Relaxed crystal structures

CaSb2S4 (R-3m), relaxed in r2SCAN+rVV10:
{"group": "R-3m", "cell": {"a": 3.934, "c": 37.85}, "sites": [["Ca", "3a", 0, 0, 0], ["Sb", "6c", 0, 0, 0.4257], ["S", "6c", 0, 0, 0.1291], ["S", "6c", 0, 0, 0.2898]]}

PbIn2S4 (Fd-3m), relaxed in r2SCAN+rVV10:
{"group": "Fd-3m", "origin": 2, "cell": {"a": 11.306}, "sites": [["Pb", "8a", 0.125, 0.125, 0.125], ["In", "16d", 0.5, 0.5, 0.5], ["S", "32e", 0.2664, 0.2664, 0.2664]]}

MgGa2S4 (P-3m1), relaxed in r2SCAN+rVV10:
{"group": "P-3m1", "cell": {"a": 3.696, "c": 12.214}, "sites": [["Mg", "1a", 0, 0, 0], ["Ga", "2d", "1/3", "2/3", 0.2892], ["S", "2d", "1/3", "2/3", 0.1109], ["S", "2d", "1/3", "2/3", 0.63]]}

MgIn2S4 (P-3m1), relaxed in r2SCAN+rVV10:
{"group": "P-3m1", "cell": {"a": 3.896, "c": 12.607}, "sites": [["Mg", "1a", 0, 0, 0], ["In", "2d", "1/3", "2/3", 0.2911], ["S", "2d", "1/3", "2/3", 0.1025], ["S", "2d", "1/3", "2/3", 0.6202]]}
